Relaxed structures from a DFT study of a Ga vacancy near the interface of Al2O3 on GaN(0001)

They can include metastable forms and reference structures, such as a clean host or a free molecule. Learned potentials proposed many of the starting structures, and made any amorphous part.

A periodic cell (Al52Ga74H4N75O79, charge +3), relaxed in r2SCAN:
284
Lattice="11.4785 0 0 -0.4415 11.47 0 -0.3313 -0.3754 23.6772" pbc="T T T"
N 2.492 3.979 0.038
N 0.788 10.121 0.031
N 8.702 2.478 0.108
N 10.902 4.795 0.076
N 6.525 0.129 0.242
N 0.291 1.711 0.172
N 4.63 6.224 0.205
N 3.903 9.36 0.193
N 1.639 7.083 0.252
N 10.045 7.884 0.305
N 9.14 10.897 0.269
N 6.954 8.348 0.42
Ga 5.096 1.437 0.671
Ga 2.128 2.198 0.679
Ga 4.27 4.491 0.74
Ga 2.54 10.633 0.742
Ga 10.455 3.024 0.777
Ga 7.204 3.435 0.778
Ga 1.256 5.244 0.757
Ga 3.484 7.552 0.796
Ga 0.384 8.423 0.837
Ga 10.966 11.369 0.788
Ga 8.283 0.7 0.856
Ga 9.922 6.137 0.941
Ga 5.607 9.822 0.908
Ga 8.769 9.15 0.967
N 7.004 7.133 1.1
N 6.809 7.08 2.381
N 7.371 3.785 2.646
N 5.168 1.488 2.655
N 2.098 2.225 2.654
N 10.49 3.011 2.714
N 4.285 4.504 2.713
N 1.215 5.293 2.711
N 3.413 7.62 2.748
N 2.528 10.654 2.704
N 10.95 11.418 2.726
N 8.272 0.743 2.773
N 9.64 6.062 2.781
N 0.34 8.375 2.766
N 8.754 9.176 2.85
N 5.608 9.941 2.807
Ga 7.855 5.541 3.295
Ga 6.486 0.265 3.402
Ga 3.412 0.965 3.353
Ga 0.352 1.727 3.367
Ga 8.738 2.518 3.394
Ga 5.595 3.244 3.365
Ga 2.505 3.98 3.367
Ga 10.967 4.753 3.428
Ga 4.522 6.249 3.392
Ga 1.631 7.078 3.4
Ga 6.968 8.769 3.446
Ga 3.836 9.406 3.412
Ga 0.788 10.161 3.418
Ga 9.197 10.975 3.439
Ga 10.07 7.881 3.459
N 7.823 5.572 5.225
N 6.512 0.223 5.329
N 3.415 0.969 5.3
N 0.337 1.726 5.312
N 8.728 2.515 5.321
N 5.636 3.255 5.291
N 2.528 4.016 5.311
N 10.934 4.781 5.347
N 4.761 6.326 5.272
N 1.655 7.07 5.334
N 6.959 8.629 5.339
N 3.854 9.392 5.338
N 0.772 10.139 5.347
N 10.056 7.847 5.366
N 9.176 10.93 5.361
Ga 7.395 3.783 5.949
Ga 4.303 4.518 5.94
Ga 6.527 6.838 5.948
Ga 11.388 -0.048 6.02
Ga 8.278 0.724 5.993
Ga 5.172 1.476 5.973
Ga 2.093 2.229 5.989
Ga 10.504 2.99 6
Ga 1.219 5.292 6.011
Ga 9.596 6.057 5.969
Ga 3.414 7.612 5.971
Ga 0.348 8.357 6.018
Ga 8.744 9.14 6.008
Ga 5.616 9.914 5.987
Ga 2.529 10.666 5.998
N 8.288 0.7 7.924
N 5.168 1.475 7.9
N 2.09 2.222 7.933
N 10.513 2.975 7.938
N 7.407 3.774 7.882
N 4.309 4.539 7.861
N 9.592 6.044 7.902
N 6.535 6.84 7.872
N 3.424 7.594 7.897
N 0.345 8.336 7.95
N 8.757 9.121 7.933
N 5.628 9.908 7.912
N 2.524 10.65 7.929
N -0.08 -0.073 7.956
N 1.211 5.284 7.959
Ga 8.731 2.484 8.55
Ga 5.631 3.257 8.512
Ga 2.566 3.999 8.548
Ga 4.766 6.324 8.498
Ga 6.971 8.642 8.531
Ga 6.508 0.23 8.573
Ga 3.415 0.951 8.594
Ga 0.341 1.69 8.643
Ga 10.895 4.772 8.584
Ga 7.832 5.554 8.566
Ga 1.674 7.077 8.592
Ga 10.059 7.811 8.593
Ga 3.857 9.388 8.554
Ga 0.783 10.108 8.637
Ga 9.19 10.911 8.605
N 5.629 3.263 10.43
N 4.781 6.335 10.41
N 6.49 0.267 10.508
N 3.395 0.932 10.535
N 8.739 2.476 10.474
N 2.603 3.988 10.496
N 10.874 4.761 10.546
N 7.808 5.55 10.514
N 10.065 7.77 10.534
N 6.986 8.681 10.453
N 3.853 9.391 10.481
N 9.215 10.908 10.543
N 0.339 1.648 10.621
N 1.701 7.043 10.56
N 0.794 10.034 10.589
Ga 1.225 5.227 10.998
Ga 10.474 2.944 11.144
Ga 7.39 3.735 11.054
Ga 4.377 4.569 11.068
Ga 6.508 6.884 11.078
Ga 3.491 7.606 11.09
Ga 8.772 9.128 11.101
Ga 5.631 9.942 11.07
Ga 8.279 0.696 11.188
Ga 5.14 1.525 11.166
Ga 2.119 2.22 11.184
Ga 2.533 10.62 11.219
Ga 9.535 6.035 11.262
Ga 0.337 8.248 11.253
Ga -0.51 11.286 11.326
H 8.324 0.671 12.722
O 1.112 5.02 12.823
O 6.582 7.393 12.842
O 7.319 3.349 12.865
O 4.801 4.771 12.907
O 3.905 7.526 12.886
O 9.081 8.975 12.928
O 5.342 10.029 12.88
O 4.774 1.897 12.952
O 1.833 2.431 13.015
O 10.408 2.996 13.078
O 9.036 6.139 13.113
O 0.229 7.846 13.146
O -0.244 10.715 13.124
O 2.553 10.814 13.094
Al 5.613 3.276 13.729
Al 8.146 7.68 13.653
Al 0.536 3.574 13.772
Al 5.303 8.421 13.802
Al 8.735 2.873 13.876
Al 4.075 6.078 13.889
Al 0.875 6.383 13.914
Al 4.163 10.938 13.943
Al 10.584 9.197 14.072
Al 1.151 11.08 14.343
Al 2.87 2.337 14.462
O 2.471 6.176 14.725
O 8.688 1.317 14.781
O -0.253 5.248 14.825
Al 9.378 5.724 14.86
O 6.977 8.623 14.856
O 5.57 0.467 15.031
O 4.122 3.539 14.951
O 4.27 9.444 14.972
O 8.981 4.028 15.146
O 5.085 6.859 15.086
O 9.652 7.614 15.081
O 3.096 0.695 15.199
O 6.677 2.947 15.202
O 0.716 9.542 15.241
O 9.464 10.245 15.247
O 0.476 0.736 15.256
O 1.393 3.118 15.328
Al 10.193 0.504 15.394
Al 7.053 1.166 15.61
O 7.575 5.96 15.689
Al 7.964 9.652 15.934
Al 6.515 7.325 16.123
Al 7.467 4.217 16.222
Al 4.528 0.832 16.5
Al 2.514 6.52 16.453
Al 0.66 2.022 16.641
Al -0.052 5.157 16.613
O 7.249 11.078 16.585
Al 4.269 3.93 16.655
Al 4.127 9.183 16.658
O 10.356 1.542 16.828
O 0.794 6.686 16.774
Al 9.607 7.626 16.943
O 2.693 8.208 16.876
Al 0.974 8.896 16.872
O 9.818 5.849 16.985
O 7.987 8.297 17.096
O 6.16 1.441 17.239
O 5.867 4.502 17.23
O 3.794 2.345 17.27
O 3.169 5.174 17.396
O 5.38 8.083 17.374
O 0.15 3.676 17.529
O 10.749 8.86 17.463
O 4.022 10.755 17.498
O 8.505 3.817 17.733
Al 9.466 2.406 18.034
Al 7.103 0.306 18.099
O 1.51 1.424 18.18
O 1.549 9.786 18.471
Al 9.097 5.367 18.608
O 8.473 1.112 18.771
Al 3.218 2.269 18.93
Al 5.813 4.618 18.989
O 9.662 7.188 19.091
Al 5.087 7.659 19.061
Al 10.246 9.269 19.124
Al 1.514 -0.078 19.177
O 5.916 10.727 19.317
O -0.662 11.005 19.265
Al 0.3 3.449 19.369
O 2.137 3.656 19.434
Al 2.92 5.308 19.376
O 4.647 5.988 19.356
Al 4.09 10.624 19.381
O 10.509 2.207 19.491
O 7.456 5.235 19.498
O 1.627 6.611 19.455
O 3.764 8.775 19.502
O 3.387 0.572 19.613
O 4.816 3.288 19.647
O 10.635 4.917 19.566
O 8.677 10.074 19.569
Al 9.852 0.483 19.707
Al 1.938 8.419 19.661
Al -0.223 6.663 19.86
O 6.512 7.986 20.011
Al 7.083 9.603 19.966
O 0.095 8.5 20.116
O 1.557 -0.308 21.121
Al 7.566 5.1 21.238
O 6.686 2.041 21.336
O 0.499 3.582 21.324
O 3.092 5.12 21.285
O 9.28 0.617 21.444
O 3.975 10.611 21.352
O 3.42 2.272 21.549
Al 5.212 2.938 21.475
O 2.032 8.615 21.494
Al 3.15 0.443 21.64
O 8.847 3.89 21.6
O 10.784 6.321 21.605
O 5.88 4.762 21.662
Al 2.229 3.631 21.797
Al 10.564 4.522 21.812
O 4.841 7.601 21.836
O 10.011 9.213 21.801
Al 0.47 9.566 21.753
O 7.21 9.586 21.784
Al 8.29 2.112 21.885
O 7.986 6.72 21.891
Al 6.604 7.898 21.954
Al 3.666 8.98 21.999
Al 4.481 5.851 22.101
Al 9.606 7.493 22.15
Al 8.742 10.428 22.112
H -0.055 1.324 22.827
H 6.201 -0.287 22.897
H 1.33 6.751 22.909
N 3.058 0.508 23.637
N 5.209 2.841 23.651

A periodic cell (Al52Ga74H4N75O79, charge +3), relaxed in r2SCAN:
284
Lattice="11.4785 0 0 -0.4415 11.47 0 -0.3313 -0.3754 23.6772" pbc="T T T"
N 2.496 3.99 0.035
N 0.79 10.115 0.029
N 8.712 2.504 0.108
N 10.906 4.802 0.079
N 6.518 0.188 0.233
N 0.306 1.712 0.174
N 4.646 6.23 0.191
N 6.99 8.618 0.152
N 3.894 9.37 0.179
N 1.654 7.085 0.252
N 10.036 7.876 0.304
N 9.159 10.923 0.273
N 7.609 5.751 0.556
Ga 5.113 1.463 0.654
Ga 2.137 2.198 0.662
Ga 4.268 4.487 0.723
Ga 1.242 5.249 0.74
Ga 2.546 10.631 0.723
Ga 8.285 0.715 0.825
Ga 10.467 3.023 0.761
Ga 7.246 3.537 0.751
Ga 3.498 7.573 0.781
Ga 0.359 8.409 0.819
Ga 5.67 9.797 0.785
Ga 10.965 11.359 0.772
Ga 9.814 6.112 0.886
Ga 8.646 9.118 0.865
N 6.862 6.473 1.049
N 2.101 2.197 2.649
N 5.166 1.461 2.658
N 10.494 2.983 2.716
N 7.385 3.702 2.696
N 4.293 4.469 2.712
N 1.234 5.272 2.708
N 3.413 7.592 2.745
N 5.62 9.875 2.748
N 2.537 10.626 2.699
N 10.961 11.387 2.723
N 8.277 0.681 2.763
N 9.645 6.03 2.781
N 0.331 8.35 2.76
N 8.736 9.103 2.803
Ga 3.413 0.935 3.344
Ga 6.479 0.239 3.37
Ga 0.359 1.696 3.361
Ga 8.76 2.421 3.401
Ga 5.602 3.204 3.377
Ga 2.506 3.939 3.361
Ga 11.01 4.719 3.42
Ga 4.414 6.184 3.442
Ga 1.618 7.064 3.391
Ga 10.068 7.846 3.443
Ga 3.848 9.378 3.389
Ga 0.8 10.13 3.406
Ga 9.219 10.927 3.403
Ga 8.096 5.246 3.485
Ga 7.03 8.95 3.529
N 6.517 0.181 5.31
N 3.419 0.94 5.296
N 0.343 1.696 5.309
N 8.739 2.47 5.332
N 5.642 3.221 5.307
N 2.536 3.986 5.309
N 10.944 4.75 5.346
N 7.852 5.516 5.312
N 4.761 6.291 5.29
N 1.662 7.042 5.33
N 3.862 9.363 5.325
N 0.779 10.109 5.34
N 9.182 10.883 5.339
N 10.064 7.813 5.361
N 6.967 8.598 5.359
Ga -0.085 -0.079 6.011
Ga 8.285 0.674 5.99
Ga 5.174 1.436 5.971
Ga 2.098 2.197 5.989
Ga 10.515 2.957 6.007
Ga 7.394 3.705 6
Ga 4.306 4.474 5.959
Ga 1.232 5.263 6.014
Ga 9.644 6.038 6.014
Ga 6.526 6.802 5.953
Ga 3.412 7.593 5.979
Ga 0.357 8.332 6.014
Ga 8.776 9.107 6.028
Ga 5.601 9.893 6.005
Ga 2.532 10.639 5.99
N -0.077 -0.1 7.948
N 8.293 0.666 7.921
N 5.176 1.445 7.897
N 2.096 2.197 7.931
N 10.52 2.95 7.943
N 7.415 3.738 7.913
N 4.316 4.512 7.871
N 9.607 6.019 7.928
N 6.543 6.813 7.871
N 3.43 7.57 7.899
N 0.35 8.31 7.946
N 8.766 9.091 7.942
N 5.633 9.881 7.919
N 2.53 10.624 7.922
N 1.218 5.259 7.959
Ga 5.631 3.225 8.526
Ga 4.772 6.3 8.504
Ga 6.978 8.615 8.541
Ga 6.514 0.206 8.584
Ga 3.421 0.925 8.594
Ga 0.349 1.662 8.643
Ga 8.745 2.446 8.565
Ga 2.57 3.973 8.555
Ga 10.909 4.742 8.603
Ga 7.841 5.529 8.58
Ga 1.679 7.053 8.597
Ga 10.073 7.788 8.615
Ga 3.859 9.365 8.561
Ga 0.789 10.083 8.634
Ga 9.198 10.885 8.611
N 5.633 3.244 10.436
N 4.789 6.319 10.41
N 6.491 0.251 10.515
N 3.4 0.913 10.531
N 8.748 2.448 10.483
N 2.609 3.97 10.496
N 7.816 5.532 10.523
N 10.072 7.751 10.546
N 6.99 8.661 10.457
N 3.857 9.373 10.482
N 9.219 10.886 10.542
N 0.344 1.627 10.616
N 10.883 4.741 10.557
N 1.707 7.026 10.559
N 0.799 10.015 10.582
Ga 1.235 5.211 11.006
Ga 7.398 3.714 11.051
Ga 4.383 4.553 11.073
Ga 6.514 6.865 11.094
Ga 3.498 7.588 11.096
Ga 8.776 9.109 11.113
Ga 5.634 9.923 11.078
Ga 8.282 0.67 11.201
Ga 5.137 1.511 11.178
Ga 2.123 2.201 11.183
Ga 10.485 2.923 11.153
Ga 2.537 10.602 11.218
Ga 9.543 6.018 11.284
Ga 0.344 8.233 11.263
Ga -0.505 11.267 11.325
H 8.318 0.616 12.732
O 1.139 5.018 12.826
O 6.595 7.388 12.848
O 4.743 1.932 12.949
O 7.325 3.333 12.856
O 4.823 4.783 12.898
O 3.912 7.519 12.886
O 9.086 8.966 12.931
O 5.337 10.019 12.882
O 1.832 2.422 13.005
O 10.419 2.995 13.077
O 9.05 6.134 13.126
O 0.239 7.838 13.146
O -0.24 10.709 13.114
O 2.556 10.807 13.085
Al 5.62 3.291 13.727
Al 8.155 7.673 13.674
Al 0.547 3.577 13.777
Al 5.311 8.414 13.814
Al 8.745 2.885 13.875
Al 4.083 6.073 13.898
Al 0.888 6.38 13.919
Al 4.156 10.923 13.954
Al 10.585 9.192 14.084
Al 1.153 11.087 14.331
Al 2.899 2.34 14.433
O 2.481 6.182 14.731
O 8.698 1.326 14.765
O -0.235 5.236 14.816
O 4.128 3.567 14.938
Al 9.392 5.735 14.891
O 6.979 8.634 14.855
O 5.579 0.474 15.006
O 4.271 9.44 14.977
O 8.983 4.036 15.14
O 5.094 6.864 15.084
O 9.659 7.628 15.09
O 0.484 0.741 15.243
O 3.113 0.696 15.176
O 6.681 2.957 15.188
O 0.724 9.549 15.222
O 9.469 10.257 15.236
O 1.42 3.115 15.316
Al 10.2 0.513 15.386
Al 7.062 1.171 15.589
O 7.572 5.971 15.674
Al 7.975 9.659 15.933
Al 6.521 7.337 16.132
Al 7.464 4.229 16.21
Al 4.539 0.845 16.486
Al 2.514 6.535 16.458
Al 0.68 2.031 16.63
Al 4.271 3.949 16.646
Al -0.039 5.162 16.604
O 7.266 11.098 16.567
Al 4.126 9.194 16.668
O 10.371 1.555 16.815
O 0.792 6.696 16.765
O 9.818 5.837 16.933
O 2.687 8.224 16.872
Al 0.981 8.923 16.857
Al 9.612 7.625 16.991
O 7.982 8.299 17.088
O 6.167 1.458 17.21
O 5.869 4.518 17.219
O 3.807 2.36 17.252
O 3.169 5.187 17.394
O 5.374 8.089 17.371
O 10.755 8.897 17.431
O 0.169 3.684 17.515
O 4.011 10.776 17.482
O 8.504 3.83 17.713
Al 9.485 2.434 18.013
Al 7.123 0.343 18.078
O 1.538 1.445 18.161
O 1.54 9.813 18.457
Al 9.1 5.368 18.581
O 8.477 1.163 18.759
Al 3.233 2.292 18.914
Al 5.82 4.639 18.98
O 9.671 7.173 18.995
Al 5.088 7.684 19.072
Al 10.299 9.364 19.077
Al 1.551 -0.042 19.176
O 5.925 10.756 19.267
O -0.624 11.072 19.273
Al 0.31 3.477 19.361
O 2.149 3.673 19.438
Al 2.924 5.331 19.375
O 4.65 6.006 19.35
O 1.627 6.63 19.441
O 8.709 10.125 19.414
Al 4.109 10.646 19.372
O 10.523 2.239 19.47
O 10.645 4.935 19.536
O 7.461 5.251 19.48
O 3.754 8.805 19.47
O 3.4 0.596 19.607
O 4.822 3.305 19.635
Al 1.934 8.441 19.642
Al 9.861 0.523 19.686
Al -0.234 6.685 19.828
Al 7.133 9.639 19.868
O 6.524 8.039 19.977
O 0.079 8.519 20.082
O 1.576 -0.289 21.125
Al 7.573 5.167 21.227
O 6.695 2.064 21.339
O 0.505 3.617 21.32
O 3.099 5.144 21.29
O 3.981 10.623 21.34
O 9.314 0.666 21.426
Al 5.226 2.965 21.464
O 2.018 8.632 21.471
Al 3.167 0.459 21.641
O 3.438 2.292 21.555
O 8.847 3.934 21.592
O 5.887 4.786 21.645
O 10.77 6.351 21.578
O 7.249 9.729 21.64
Al 0.467 9.588 21.745
Al 2.237 3.649 21.786
Al 10.565 4.55 21.812
O 7.988 6.8 21.822
O 4.825 7.628 21.764
O 10.014 9.255 21.782
Al 8.302 2.148 21.877
Al 6.609 8.043 21.947
Al 3.656 8.99 21.983
Al 4.506 5.893 22.064
Al 9.597 7.531 22.143
Al 8.754 10.486 22.12
H -0.047 1.321 22.829
H 6.214 -0.227 22.887
H 1.34 6.753 22.908
N 3.068 0.517 23.637
N 5.226 2.868 23.674

A periodic cell (Al52Ga74H4N75O79, charge +3), relaxed in r2SCAN:
284
Lattice="11.4785 0 0 -0.4415 11.47 0 -0.3313 -0.3754 23.6772" pbc="T T T"
N 0.793 10.093 0.022
N 8.71 2.479 0.127
N 2.512 3.986 0.065
N 10.924 4.776 0.141
N 10.017 7.85 0.12
N 6.542 0.192 0.216
N 0.308 1.711 0.171
N 4.65 6.226 0.194
N 3.924 9.356 0.184
N 9.139 10.898 0.232
N 1.693 7.058 0.262
N 7.601 5.642 0.418
N 6.962 6.579 0.604
Ga 5.097 1.52 0.696
Ga 2.141 2.202 0.708
Ga 2.512 10.635 0.747
Ga 10.46 3.011 0.814
Ga 7.256 3.542 0.818
Ga 4.289 4.489 0.792
Ga 1.259 5.232 0.81
Ga 0.383 8.357 0.783
Ga 10.994 11.378 0.773
Ga 8.307 0.723 0.871
Ga 9.839 6.125 0.91
Ga 3.515 7.545 0.863
Ga 9.051 9.18 0.996
Ga 5.396 10.101 1.003
N 5.182 1.439 2.667
N 2.103 2.197 2.669
N 10.493 2.97 2.739
N 7.388 3.723 2.719
N 4.293 4.481 2.737
N 1.218 5.258 2.741
N 0.325 8.326 2.725
N 2.538 10.616 2.7
N 10.94 11.374 2.71
N 8.285 0.698 2.777
N 9.619 6.026 2.773
N 6.527 6.795 2.841
N 3.423 7.569 2.78
N 8.729 9.1 2.81
N 5.645 9.874 2.81
Ga 6.516 0.223 3.432
Ga 3.417 0.934 3.363
Ga 0.356 1.693 3.378
Ga 8.734 2.486 3.422
Ga 5.605 3.222 3.387
Ga 2.54 3.972 3.387
Ga 10.953 4.734 3.429
Ga 7.809 5.529 3.394
Ga 4.777 6.279 3.362
Ga 1.662 7.04 3.401
Ga 6.945 8.531 3.417
Ga 3.831 9.336 3.432
Ga 0.783 10.107 3.398
Ga 9.18 10.916 3.442
Ga 10.073 7.803 3.463
N 6.514 0.189 5.343
N 3.415 0.932 5.306
N 0.341 1.685 5.319
N 8.735 2.464 5.346
N 5.634 3.22 5.317
N 2.527 3.977 5.329
N 7.855 5.504 5.333
N 4.739 6.284 5.326
N 1.647 7.042 5.337
N 3.858 9.356 5.347
N 0.774 10.1 5.33
N 10.936 4.744 5.355
N 10.055 7.808 5.368
N 6.968 8.607 5.352
N 9.181 10.883 5.356
Ga 4.301 4.502 5.949
Ga 6.518 6.796 5.943
Ga 11.393 -0.089 6.011
Ga 8.286 0.681 5.999
Ga 5.17 1.447 5.979
Ga 2.096 2.198 5.993
Ga 10.507 2.955 6.004
Ga 7.399 3.734 5.98
Ga 1.221 5.26 6.006
Ga 9.604 6.013 5.997
Ga 3.42 7.554 5.97
Ga 0.347 8.322 6.012
Ga 8.733 9.097 6.005
Ga 5.63 9.868 5.983
Ga 2.53 10.628 5.992
N 8.29 0.666 7.928
N 5.165 1.443 7.907
N 2.087 2.193 7.944
N 10.513 2.945 7.948
N 7.403 3.73 7.915
N 4.303 4.502 7.884
N 9.6 6.017 7.93
N 6.53 6.815 7.886
N 3.411 7.569 7.908
N 0.343 8.311 7.949
N 8.758 9.095 7.936
N 5.622 9.88 7.914
N 2.517 10.623 7.925
N -0.08 -0.102 7.952
N 1.208 5.256 7.963
Ga 5.622 3.225 8.52
Ga 4.759 6.297 8.487
Ga 6.968 8.612 8.518
Ga 3.851 9.36 8.543
Ga 6.508 0.199 8.564
Ga 3.413 0.92 8.589
Ga 0.34 1.66 8.639
Ga 8.731 2.449 8.556
Ga 2.56 3.974 8.552
Ga 10.9 4.741 8.585
Ga 7.824 5.526 8.551
Ga 1.667 7.048 8.588
Ga 10.059 7.79 8.585
Ga 0.781 10.08 8.632
Ga 9.192 10.883 8.597
N 5.619 3.238 10.445
N 4.766 6.315 10.408
N 6.982 8.667 10.445
N 6.493 0.249 10.499
N 3.395 0.908 10.536
N 8.735 2.452 10.486
N 2.585 3.97 10.511
N 7.791 5.53 10.505
N 10.061 7.762 10.529
N 3.843 9.373 10.476
N 9.216 10.898 10.538
N 0.335 1.627 10.63
N 10.866 4.738 10.553
N 1.684 7.016 10.568
N 0.787 10.015 10.591
Ga 7.384 3.716 11.043
Ga 1.209 5.206 11.019
Ga 5.624 9.928 11.048
Ga 10.468 2.923 11.139
Ga 4.366 4.551 11.054
Ga 6.493 6.871 11.052
Ga 3.475 7.587 11.069
Ga 8.767 9.121 11.071
Ga 8.274 0.672 11.19
Ga 5.143 1.496 11.157
Ga 2.119 2.195 11.171
Ga 9.521 6.024 11.207
Ga 0.33 8.23 11.248
Ga 2.526 10.599 11.217
Ga -0.514 11.266 11.323
H 8.31 0.639 12.727
O 6.533 7.414 12.818
O 7.322 3.351 12.864
O 4.777 4.746 12.903
O 1.045 5.001 12.859
O 3.864 7.524 12.874
O 9.062 9.007 12.91
O 5.316 10.057 12.857
O 4.806 1.83 12.968
O 1.854 2.412 13.013
O 10.408 2.984 13.092
O 8.984 6.18 13.051
O -0.257 10.701 13.138
O 2.525 10.819 13.093
O 0.214 7.845 13.151
Al 8.093 7.729 13.595
Al 5.612 3.261 13.714
Al 0.552 3.508 13.749
Al 5.244 8.448 13.761
Al 8.734 2.881 13.881
Al 4.057 6.072 13.865
Al 0.848 6.383 13.934
Al 4.153 11.013 13.911
Al 10.567 9.193 14.05
Al 1.14 11.046 14.355
Al 2.867 2.33 14.475
Al 9.347 5.745 14.732
O 2.456 6.168 14.722
O 8.697 1.334 14.793
O 6.95 8.662 14.823
O -0.321 5.356 14.907
O 4.222 9.48 14.922
O 5.589 0.471 15.047
O 4.134 3.516 14.95
O 5.08 6.848 15.048
O 9.636 7.624 15.029
O 8.989 4.067 15.139
O 0.484 0.732 15.249
O 3.113 0.691 15.195
O 6.694 2.983 15.195
O 1.387 3.116 15.324
O 0.661 9.521 15.296
O 9.44 10.239 15.271
Al 10.201 0.499 15.392
Al 7.054 1.208 15.609
O 7.611 6.001 15.68
Al 7.893 9.719 15.916
Al 6.497 7.348 16.059
Al 7.479 4.256 16.216
Al 2.511 6.525 16.444
Al 4.529 0.859 16.492
Al 0.662 2.033 16.636
Al 4.287 3.942 16.648
Al 4.08 9.236 16.6
O 7.238 11.145 16.605
Al -0.15 5.263 16.695
O 10.374 1.536 16.825
O 0.799 6.739 16.8
Al 9.554 7.741 16.806
O 2.697 8.212 16.878
Al 0.934 8.834 16.926
O 7.95 8.356 17.074
O 6.147 1.518 17.229
O 5.887 4.53 17.235
O 3.78 2.364 17.257
O 9.804 6.059 17.277
O 5.35 8.13 17.261
O 3.192 5.193 17.386
O 0.081 3.718 17.524
O 4.017 10.786 17.48
O 10.711 8.758 17.626
O 8.541 3.851 17.717
Al 9.527 2.449 18.017
Al 7.109 0.423 18.104
O 1.509 1.428 18.169
O 1.566 9.791 18.467
Al 9.07 5.303 18.707
O 8.492 1.198 18.767
Al 3.195 2.284 18.911
Al 5.034 7.677 18.905
Al 5.808 4.621 19.002
Al 1.52 -0.078 19.182
O 4.662 6.024 19.341
Al 10.236 9.232 19.312
O 5.908 10.837 19.301
O -0.641 10.999 19.337
Al 0.302 3.497 19.386
O 2.126 3.68 19.395
Al 2.94 5.305 19.372
Al 4.094 10.671 19.356
O 10.539 2.235 19.492
O 7.456 5.199 19.55
O 1.68 6.627 19.464
O 3.808 8.816 19.48
O 8.669 10.169 19.49
O 3.393 0.597 19.608
O 4.785 3.309 19.635
O 10.658 4.995 19.568
Al 9.863 0.507 19.691
O 6.531 8.054 19.722
Al 1.999 8.445 19.677
O 9.617 7.391 19.811
Al 7.088 9.695 19.83
Al -0.13 6.677 19.987
O 0.231 8.523 20.177
O 1.612 -0.306 21.135
O 6.723 2.14 21.307
O 0.526 3.59 21.33
Al 7.56 5.017 21.302
O 3.1 5.125 21.284
O 4.032 10.646 21.349
O 9.253 0.619 21.428
Al 5.207 2.958 21.491
Al 6.645 7.834 21.463
O 2.136 8.625 21.513
O 3.432 2.287 21.563
O 8.908 3.89 21.625
O 5.842 4.766 21.625
Al 3.178 0.458 21.656
O -0.541 6.276 21.719
O 10.05 9.294 21.71
O 7.239 9.498 21.665
Al 2.244 3.642 21.845
O 7.921 6.702 21.827
Al 9.607 7.486 21.805
O 4.951 7.615 21.821
Al 0.535 9.573 21.759
Al 8.312 2.119 21.915
Al 10.623 4.514 21.929
Al 3.753 9.011 22.001
Al 4.486 5.867 22.089
Al 8.738 10.421 22.074
H -0.035 1.336 22.827
H 6.17 -0.251 22.873
H 1.385 6.692 22.92
N 3.079 0.507 23.649
N 5.244 2.872 23.662
